Relaxed point defects in Zr3N4 (I-43d)

Each is one defect in a periodic cell, named by the atoms that it adds and removes. Nearby atoms may have rearranged, and its site needn't be the most stable one. Unless it was free, the lattice is the bulk crystal's, which may come from another functional.

Zr in place of one N atom (N31Zr25, charge +1), loosely relaxed in r2SCAN:
56
Lattice="-6.7766 -6.7766 0 -6.7766 0 -6.7766 0 -6.7766 -6.7766" pbc="T T T"
Zr -13.257 -12.49 -12.688
N -8.959 -8.069 -12.341
Zr -9.311 -10.159 -11.845
N -11.528 -11.487 -11.435
N -6.29 -7.147 -10.82
N -7.237 -9.687 -10.63
Zr -6.767 -4.88 -10.43
Zr -8.43 -7.579 -10.246
Zr -11.851 -9.205 -10.132
N -9.758 -9.737 -9.757
N -10.575 -7.206 -9.737
N -3.805 -7.279 -9.637
Zr -10.184 -11.83 -9.328
N -8.034 -12.33 -8.977
N -8.071 -5.527 -8.849
N -5.473 -4.648 -8.786
Zr -7.661 -10.167 -8.505
Zr -5.894 -6.86 -8.432
Zr -7.728 -3.316 -8.315
N -5.554 -8.871 -8.066
N -8.062 -7.997 -8.057
N -12.313 -8.909 -8.016
Zr -3.405 -8.485 -7.68
Zr -10.196 -8.46 -7.578
N -9.704 -10.596 -7.252
N -9.602 -3.876 -7.263
N -3.907 -6.347 -7.217
N -11.023 -6.298 -7.107
Zr -4.937 -10.732 -6.955
Zr -1.895 -6.133 -6.909
Zr -8.448 -5.949 -6.769
Zr -5.036 -4.244 -6.742
N -7.148 -10.525 -6.437
N -6.352 -6.332 -6.358
N -7.215 -3.895 -6.273
Zr -6.783 -8.482 -5.937
Zr -6.756 -1.795 -5.947
N -4.643 -8.92 -5.552
N -8.916 -8.011 -5.561
N -4.587 -2.184 -5.532
Zr -4.285 -6.814 -5.076
Zr -2.466 -3.445 -5.117
Zr -10.834 -6.835 -4.951
N -1.899 -5.523 -4.717
N -8.932 -5.539 -4.634
N -4.551 -4.681 -4.632
Zr -6.78 -5.076 -4.247
N -6.278 -7.197 -3.891
N -7.247 -9.619 -3.802
Zr -8.427 -7.635 -3.38
Zr -5.054 -2.591 -3.439
N -2.934 -2.964 -2.97
Zr -3.401 -5.075 -2.598
N -5.516 -4.554 -2.231
Zr -5.953 -6.75 -1.727
N -1.247 -1.255 -1.253

Zr in place of one N atom (N31Zr25, charge +3), loosely relaxed in r2SCAN:
56
Lattice="-6.7766 -6.7766 0 -6.7766 0 -6.7766 0 -6.7766 -6.7766" pbc="T T T"
Zr -13.291 -12.7 -12.583
N -8.856 -7.965 -12.408
Zr -9.251 -10.134 -11.886
N -11.571 -11.54 -11.484
N -6.278 -7.17 -10.758
N -7.235 -9.698 -10.647
Zr -6.806 -4.828 -10.479
Zr -11.832 -9.188 -10.168
Zr -8.428 -7.598 -10.23
N -9.743 -9.723 -9.799
N -10.596 -7.222 -9.717
N -3.799 -7.302 -9.639
Zr -10.218 -11.796 -9.438
N -8.049 -12.319 -8.99
N -8.053 -5.553 -8.859
N -5.499 -4.641 -8.846
Zr -7.616 -10.194 -8.513
Zr -5.912 -6.861 -8.466
Zr -7.703 -3.313 -8.359
N -5.566 -8.914 -8.053
N -12.326 -8.945 -8.018
N -8.042 -8.036 -8.043
Zr -3.412 -8.505 -7.688
Zr -10.195 -8.484 -7.584
N -9.702 -10.629 -7.272
N -3.96 -6.346 -7.267
N -9.581 -3.877 -7.271
N -11.053 -6.325 -7.101
Zr -2.025 -5.999 -6.977
Zr -4.93 -10.805 -6.923
Zr -8.443 -5.974 -6.784
Zr -5.03 -4.29 -6.781
N -7.126 -10.726 -6.381
N -6.362 -6.335 -6.352
N -7.185 -3.867 -6.283
Zr -6.781 -8.509 -5.957
Zr -6.708 -1.874 -6.032
N -4.578 -8.926 -5.584
N -8.899 -8.02 -5.582
N -4.567 -2.209 -5.545
Zr -4.282 -6.804 -5.067
Zr -2.508 -3.426 -5.096
Zr -10.811 -6.879 -4.962
N -8.946 -5.51 -4.662
N -1.971 -5.539 -4.696
N -4.56 -4.678 -4.631
Zr -6.775 -5.085 -4.261
N -6.263 -7.209 -3.908
N -7.246 -9.586 -3.838
Zr -8.429 -7.632 -3.378
Zr -5.063 -2.596 -3.43
N -2.918 -2.965 -2.965
Zr -3.385 -5.085 -2.603
N -5.53 -4.584 -2.22
Zr -5.932 -6.755 -1.768
N -1.214 -1.231 -1.273

Zr in place of one N atom (N31Zr25, charge +5), loosely relaxed in r2SCAN:
56
Lattice="-6.7766 -6.7766 0 -6.7766 0 -6.7766 0 -6.7766 -6.7766" pbc="T T T"
Zr -6.637 -6.028 -12.509
N -8.818 -7.933 -12.404
Zr -9.254 -10.133 -11.883
N -11.519 -11.496 -11.431
N -6.286 -7.144 -10.779
N -7.211 -9.696 -10.65
Zr -6.777 -4.794 -10.484
Zr -11.806 -9.179 -10.167
Zr -8.452 -7.595 -10.181
N -9.712 -9.695 -9.783
N -3.849 -7.302 -9.683
N -10.591 -7.198 -9.663
Zr -10.222 -11.775 -9.451
N -8.034 -12.324 -9.009
N -8.043 -5.544 -8.854
N -5.503 -4.62 -8.837
Zr -7.585 -10.191 -8.513
Zr -5.894 -6.863 -8.484
Zr -7.666 -3.313 -8.38
N -12.366 -8.93 -8.035
N -5.547 -8.94 -8.037
N -8.012 -8.037 -8.021
Zr -3.386 -8.512 -7.706
Zr -10.211 -8.524 -7.581
N -9.703 -10.625 -7.287
N -3.958 -6.363 -7.296
N -9.656 -3.876 -7.28
Zr -2.036 -5.991 -7.017
Zr -4.922 -10.854 -6.863
N -11.474 -6.356 -6.936
Zr -8.337 -6.003 -6.778
Zr -5.021 -4.314 -6.775
N -7.108 -10.768 -6.371
N -6.318 -6.332 -6.343
N -7.197 -3.886 -6.311
Zr -6.745 -8.52 -5.955
Zr -6.694 -1.924 -6.03
N -4.551 -8.928 -5.588
N -8.91 -7.972 -5.619
N -4.55 -2.221 -5.559
Zr -4.256 -6.804 -5.064
Zr -2.49 -3.439 -5.112
Zr -10.748 -6.83 -4.979
N -8.934 -5.507 -4.672
N -1.977 -5.528 -4.669
N -4.544 -4.681 -4.631
Zr -6.753 -5.072 -4.252
N -7.247 -9.566 -3.868
N -6.245 -7.229 -3.93
Zr -8.407 -7.643 -3.41
Zr -5.044 -2.579 -3.447
N -2.895 -2.94 -2.983
Zr -3.377 -5.048 -2.648
N -5.504 -4.597 -2.217
Zr -6.013 -6.756 -1.791
N -1.266 -1.22 -1.301

Zr in place of one N atom (N31Zr25, charge +7), loosely relaxed in r2SCAN:
56
Lattice="-6.7766 -6.7766 0 -6.7766 0 -6.7766 0 -6.7766 -6.7766" pbc="T T T"
Zr -12.751 -12.713 -12.699
N -8.946 -7.981 -12.382
Zr -9.315 -10.167 -11.869
N -11.579 -11.572 -11.549
N -6.368 -7.111 -10.966
N -7.251 -9.684 -10.628
Zr -6.988 -4.89 -10.615
Zr -11.848 -9.315 -10.169
Zr -8.487 -7.636 -10.229
N -9.759 -9.758 -9.773
N -10.627 -7.246 -9.689
N -3.85 -7.287 -9.637
Zr -10.172 -11.853 -9.344
N -7.998 -12.369 -8.961
N -5.561 -4.612 -8.958
N -8.028 -5.539 -8.867
Zr -7.644 -10.213 -8.501
Zr -5.953 -6.791 -8.462
Zr -7.639 -3.338 -8.383
N -12.365 -8.96 -8.017
N -5.566 -8.868 -8.036
N -8.038 -8.027 -8.044
Zr -3.328 -8.387 -7.669
Zr -10.232 -8.489 -7.636
N -9.686 -10.623 -7.263
N -3.905 -6.287 -7.262
N -9.626 -3.868 -7.281
N -11.057 -6.36 -7.097
Zr -4.897 -10.63 -7.015
Zr -8.444 -5.966 -6.789
Zr -1.926 -5.932 -6.794
Zr -5.023 -4.278 -6.803
N -7.098 -10.96 -6.375
N -6.352 -6.33 -6.351
N -7.236 -3.884 -6.283
Zr -6.777 -8.467 -5.967
Zr -6.775 -1.912 -5.95
N -4.616 -8.957 -5.577
N -8.869 -8.018 -5.563
N -4.572 -2.199 -5.54
Zr -2.593 -3.375 -5.085
Zr -4.277 -6.801 -5.043
Zr -10.624 -6.99 -4.905
N -8.959 -5.541 -4.63
N -2.188 -5.526 -4.582
N -4.609 -4.622 -4.633
Zr -6.788 -5.034 -4.291
N -7.279 -9.622 -3.869
N -6.271 -7.24 -3.919
Zr -8.375 -7.659 -3.352
Zr -5.081 -2.595 -3.384
N -2.884 -2.885 -2.904
Zr -3.374 -5.066 -2.623
N -5.521 -4.572 -2.227
Zr -5.935 -6.771 -1.924
N -1.131 -1.136 -1.143

Zr in place of one N atom (N31Zr25, charge -1), loosely relaxed in r2SCAN:
56
Lattice="-6.7766 -6.7766 0 -6.7766 0 -6.7766 0 -6.7766 -6.7766" pbc="T T T"
Zr -13.093 -12.688 -12.694
N -8.938 -8.082 -12.33
Zr -9.325 -10.16 -11.842
N -11.446 -11.441 -11.362
N -6.271 -7.152 -10.77
N -7.231 -9.701 -10.619
Zr -6.758 -4.825 -10.508
Zr -8.428 -7.574 -10.252
Zr -11.838 -9.155 -10.122
N -9.745 -9.7 -9.75
N -10.559 -7.203 -9.752
N -3.807 -7.273 -9.599
Zr -10.233 -11.796 -9.376
N -8.07 -12.269 -9.003
N -8.051 -5.536 -8.872
N -5.491 -4.65 -8.79
Zr -7.661 -10.157 -8.501
Zr -5.905 -6.846 -8.454
Zr -7.721 -3.324 -8.359
N -8.073 -8.007 -8.051
N -12.328 -8.929 -8.013
N -5.562 -8.88 -8.046
Zr -3.384 -8.443 -7.656
Zr -10.205 -8.438 -7.567
N -9.731 -10.591 -7.253
N -9.615 -3.869 -7.272
N -3.942 -6.346 -7.202
N -10.969 -6.315 -7.134
Zr -4.946 -10.753 -6.949
Zr -1.906 -5.984 -6.94
Zr -8.448 -5.946 -6.792
Zr -5.044 -4.265 -6.756
N -7.163 -10.629 -6.414
N -6.378 -6.356 -6.345
N -7.23 -3.902 -6.289
Zr -6.764 -1.828 -5.974
Zr -6.793 -8.496 -5.921
N -8.908 -8.039 -5.575
N -4.642 -8.921 -5.547
N -4.598 -2.196 -5.514
Zr -4.266 -6.811 -5.08
Zr -2.496 -3.432 -5.105
Zr -10.791 -6.853 -4.922
N -8.913 -5.548 -4.658
N -1.923 -5.531 -4.714
N -4.56 -4.689 -4.635
Zr -6.791 -5.083 -4.253
N -6.267 -7.184 -3.876
N -7.252 -9.576 -3.815
Zr -8.442 -7.628 -3.391
Zr -5.071 -2.599 -3.406
N -2.938 -2.98 -2.98
Zr -3.411 -5.089 -2.592
N -5.504 -4.557 -2.223
Zr -6.02 -6.75 -1.679
N -1.257 -1.224 -1.268

Zr in place of one N atom (N31Zr25, charge -3), loosely relaxed in r2SCAN:
56
Lattice="-6.7766 -6.7766 0 -6.7766 0 -6.7766 0 -6.7766 -6.7766" pbc="T T T"
Zr -12.845 -12.82 -12.729
N -8.982 -8.072 -12.296
Zr -9.336 -10.19 -11.833
N -11.393 -11.41 -11.36
N -6.335 -7.141 -10.735
N -7.263 -9.702 -10.602
Zr -6.901 -4.865 -10.642
Zr -8.469 -7.615 -10.205
Zr -11.834 -9.233 -10.14
N -9.737 -9.72 -9.72
N -10.593 -7.242 -9.714
N -3.824 -7.255 -9.582
Zr -10.203 -11.825 -9.248
N -8.054 -12.286 -8.965
N -8.07 -5.563 -8.871
N -5.571 -4.607 -8.848
Zr -7.665 -10.174 -8.474
Zr -5.931 -6.818 -8.512
Zr -7.642 -3.365 -8.425
N -12.322 -8.925 -8.05
N -5.569 -8.867 -8.062
N -8.07 -8.039 -8.037
Zr -3.371 -8.419 -7.661
Zr -10.231 -8.422 -7.584
N -9.594 -3.833 -7.273
N -9.736 -10.57 -7.246
N -10.821 -6.298 -7.168
N -3.926 -6.282 -7.21
Zr -4.93 -10.726 -6.98
Zr -1.781 -5.977 -6.828
Zr -8.464 -5.932 -6.818
Zr -5.087 -4.276 -6.77
N -7.154 -10.8 -6.366
N -6.369 -6.389 -6.36
N -7.202 -3.939 -6.282
Zr -6.872 -1.807 -6.023
Zr -6.789 -8.473 -5.899
N -4.647 -8.908 -5.552
N -8.888 -8.047 -5.574
N -4.613 -2.128 -5.518
Zr -4.229 -6.771 -5.098
Zr -2.591 -3.379 -5.105
Zr -10.663 -6.834 -4.872
N -4.619 -4.628 -4.653
N -8.867 -5.548 -4.645
N -2.16 -5.511 -4.58
Zr -6.781 -5.072 -4.267
N -7.256 -9.549 -3.874
N -6.273 -7.161 -3.895
Zr -8.386 -7.642 -3.364
Zr -5.106 -2.587 -3.416
N -2.954 -2.95 -2.979
Zr -3.397 -5.084 -2.614
N -5.504 -4.538 -2.236
Zr -5.973 -6.758 -1.758
N -1.261 -1.224 -1.239

Zr in place of one N atom (N31Zr25, charge +2, atomic moments summing to 0.7 μB), loosely relaxed in r2SCAN:
56
Lattice="-6.7766 -6.7766 0 -6.7766 0 -6.7766 0 -6.7766 -6.7766" pbc="T T T"
Zr -13.263 -12.85 -12.567
N -8.83 -7.981 -12.387
Zr -9.267 -10.132 -11.892
N -11.546 -11.53 -11.46
N -7.222 -9.706 -10.653
N -6.267 -7.194 -10.685
Zr -6.809 -4.821 -10.531
Zr -11.83 -9.165 -10.17
Zr -8.425 -7.598 -10.232
N -9.738 -9.711 -9.8
N -10.589 -7.223 -9.712
N -3.784 -7.296 -9.625
Zr -10.244 -11.785 -9.464
N -8.058 -12.276 -9.034
N -8.052 -5.549 -8.863
N -5.518 -4.635 -8.856
Zr -7.612 -10.167 -8.528
Zr -5.908 -6.857 -8.462
Zr -7.682 -3.323 -8.385
N -12.333 -8.956 -8.021
N -5.548 -8.921 -8.038
N -8.042 -8.04 -8.036
Zr -3.377 -8.457 -7.673
Zr -10.205 -8.47 -7.588
N -9.726 -10.61 -7.281
N -3.973 -6.354 -7.251
N -9.602 -3.854 -7.275
N -11.033 -6.327 -7.108
Zr -1.99 -5.849 -7.019
Zr -4.952 -10.831 -6.909
Zr -8.447 -5.971 -6.789
Zr -5.03 -4.306 -6.79
N -7.15 -10.764 -6.394
N -6.377 -6.346 -6.341
N -7.198 -3.894 -6.302
Zr -6.712 -1.922 -6.025
Zr -6.781 -8.517 -5.949
N -4.583 -8.926 -5.571
N -8.903 -8.03 -5.585
N -4.572 -2.216 -5.535
Zr -4.248 -6.793 -5.08
Zr -2.525 -3.415 -5.083
Zr -10.809 -6.891 -4.953
N -8.946 -5.513 -4.679
N -1.989 -5.543 -4.683
N -4.564 -4.681 -4.63
Zr -6.78 -5.091 -4.261
N -7.244 -9.571 -3.851
N -6.257 -7.2 -3.9
Zr -8.429 -7.625 -3.388
Zr -5.059 -2.603 -3.405
N -2.918 -2.967 -2.968
Zr -3.393 -5.096 -2.595
N -5.523 -4.582 -2.208
Zr -5.965 -6.764 -1.743
N -1.212 -1.212 -1.293

Zr in place of one N atom (N31Zr25, charge +4, atomic moments summing to 0.8 μB), loosely relaxed in r2SCAN:
56
Lattice="-6.7766 -6.7766 0 -6.7766 0 -6.7766 0 -6.7766 -6.7766" pbc="T T T"
Zr -6.533 -6.039 -12.552
N -8.825 -7.942 -12.407
Zr -9.26 -10.138 -11.886
N -11.527 -11.502 -11.448
N -7.221 -9.7 -10.653
N -6.278 -7.159 -10.732
Zr -6.793 -4.82 -10.504
Zr -11.814 -9.189 -10.173
Zr -8.442 -7.595 -10.207
N -9.722 -9.705 -9.789
N -10.599 -7.21 -9.681
N -3.813 -7.306 -9.649
Zr -10.226 -11.782 -9.443
N -8.034 -12.314 -9.007
N -8.049 -5.551 -8.857
N -5.51 -4.628 -8.85
Zr -7.6 -10.18 -8.516
Zr -5.906 -6.86 -8.477
Zr -7.683 -3.317 -8.386
N -12.353 -8.945 -8.026
N -5.559 -8.931 -8.03
N -8.029 -8.036 -8.023
Zr -3.384 -8.48 -7.689
Zr -10.219 -8.491 -7.574
N -9.712 -10.619 -7.281
N -3.964 -6.356 -7.279
N -9.63 -3.876 -7.282
N -11.293 -6.354 -7.013
Zr -2.018 -5.933 -6.998
Zr -4.924 -10.826 -6.883
Zr -8.379 -5.994 -6.78
Zr -5.025 -4.308 -6.785
N -7.126 -10.796 -6.38
N -6.344 -6.331 -6.339
N -7.201 -3.887 -6.307
Zr -6.764 -8.516 -5.954
Zr -6.713 -1.925 -6.037
N -4.555 -8.927 -5.589
N -8.903 -7.991 -5.601
N -4.565 -2.206 -5.549
Zr -4.258 -6.799 -5.069
Zr -2.506 -3.43 -5.099
Zr -10.767 -6.84 -4.961
N -8.941 -5.509 -4.667
N -1.992 -5.535 -4.668
N -4.556 -4.675 -4.633
Zr -6.764 -5.073 -4.253
N -7.247 -9.58 -3.87
N -6.251 -7.226 -3.925
Zr -8.418 -7.641 -3.394
Zr -5.053 -2.578 -3.433
N -2.903 -2.951 -2.977
Zr -3.383 -5.062 -2.629
N -5.516 -4.59 -2.218
Zr -5.976 -6.758 -1.799
N -1.233 -1.224 -1.295

Zr in place of one N atom (N31Zr25, charge +6, atomic moments summing to 0.8 μB), loosely relaxed in r2SCAN:
56
Lattice="-6.7766 -6.7766 0 -6.7766 0 -6.7766 0 -6.7766 -6.7766" pbc="T T T"
Zr -6.923 -6.169 -12.495
N -8.769 -7.892 -12.393
Zr -9.259 -10.121 -11.906
N -11.372 -11.368 -11.364
N -6.276 -7.111 -10.798
N -7.169 -9.696 -10.661
Zr -6.654 -4.77 -10.53
Zr -11.781 -9.152 -10.152
Zr -8.467 -7.593 -10.137
N -9.655 -9.639 -9.763
N -3.849 -7.297 -9.693
N -10.598 -7.171 -9.587
Zr -10.21 -11.724 -9.525
N -8.007 -12.311 -9.055
N -7.983 -5.542 -8.884
N -5.481 -4.613 -8.848
Zr -7.548 -10.171 -8.53
Zr -5.884 -6.87 -8.496
Zr -7.653 -3.319 -8.415
N -5.547 -8.966 -8.034
N -12.344 -8.943 -8.044
N -7.974 -8.039 -8.006
Zr -3.403 -8.54 -7.694
Zr -10.187 -8.573 -7.567
N -9.697 -10.64 -7.307
N -4.014 -6.392 -7.314
N -9.677 -3.937 -7.285
Zr -2.125 -5.941 -7.159
Zr -4.985 -10.911 -6.81
N -11.839 -6.373 -6.762
Zr -8.309 -5.999 -6.788
Zr -5.021 -4.343 -6.788
N -7.131 -10.8 -6.319
N -6.304 -6.32 -6.331
N -7.2 -3.897 -6.335
Zr -6.734 -8.506 -5.954
Zr -6.623 -1.974 -6.029
N -4.531 -8.905 -5.604
N -8.942 -7.95 -5.643
N -4.529 -2.241 -5.554
Zr -4.225 -6.794 -5.052
Zr -2.462 -3.459 -5.104
Zr -10.81 -6.811 -4.971
N -8.921 -5.519 -4.68
N -2.013 -5.523 -4.598
N -4.532 -4.672 -4.626
Zr -6.759 -5.065 -4.276
N -7.236 -9.573 -3.863
N -6.231 -7.246 -3.949
Zr -8.438 -7.646 -3.433
Zr -5.022 -2.609 -3.441
N -2.862 -2.918 -2.967
Zr -3.337 -5.032 -2.648
N -5.489 -4.614 -2.203
Zr -6.022 -6.73 -1.839
N -1.252 -1.2 -1.296

Zr in place of one N atom (N31Zr25, charge -2, atomic moments summing to 0.8 μB), loosely relaxed in r2SCAN:
56
Lattice="-6.7766 -6.7766 0 -6.7766 0 -6.7766 0 -6.7766 -6.7766" pbc="T T T"
Zr -12.841 -12.879 -12.723
N -8.981 -8.072 -12.301
Zr -9.362 -10.189 -11.827
N -11.396 -11.418 -11.381
N -6.343 -7.142 -10.703
Zr -6.881 -4.862 -10.659
N -7.259 -9.705 -10.61
Zr -8.473 -7.603 -10.206
Zr -11.833 -9.227 -10.144
N -9.745 -9.711 -9.721
N -10.608 -7.229 -9.719
N -3.818 -7.259 -9.583
Zr -10.193 -11.817 -9.247
N -8.049 -12.287 -8.97
N -8.066 -5.554 -8.875
N -5.565 -4.604 -8.863
Zr -7.648 -10.17 -8.472
Zr -5.937 -6.81 -8.497
Zr -7.652 -3.355 -8.423
N -5.576 -8.869 -8.056
N -12.331 -8.924 -8.027
N -8.066 -8.035 -8.038
Zr -3.377 -8.426 -7.667
Zr -10.225 -8.422 -7.576
N -9.596 -3.835 -7.271
N -9.735 -10.561 -7.247
N -10.847 -6.297 -7.157
N -3.921 -6.282 -7.216
Zr -4.935 -10.738 -6.961
Zr -1.776 -5.977 -6.839
Zr -8.466 -5.913 -6.819
Zr -5.074 -4.26 -6.779
N -7.146 -10.838 -6.352
N -6.366 -6.371 -6.358
N -7.206 -3.934 -6.302
Zr -6.878 -1.845 -6
Zr -6.789 -8.467 -5.904
N -4.648 -8.91 -5.552
N -8.886 -8.047 -5.565
N -4.62 -2.111 -5.517
Zr -4.232 -6.771 -5.107
Zr -2.583 -3.386 -5.104
Zr -10.651 -6.826 -4.866
N -4.615 -4.624 -4.662
N -8.866 -5.536 -4.644
N -2.151 -5.519 -4.583
Zr -6.777 -5.061 -4.265
N -7.259 -9.558 -3.863
N -6.278 -7.179 -3.904
Zr -8.388 -7.632 -3.363
Zr -5.099 -2.571 -3.415
N -2.961 -2.952 -2.979
Zr -3.396 -5.081 -2.616
N -5.51 -4.544 -2.23
Zr -5.966 -6.769 -1.787
N -1.256 -1.231 -1.246
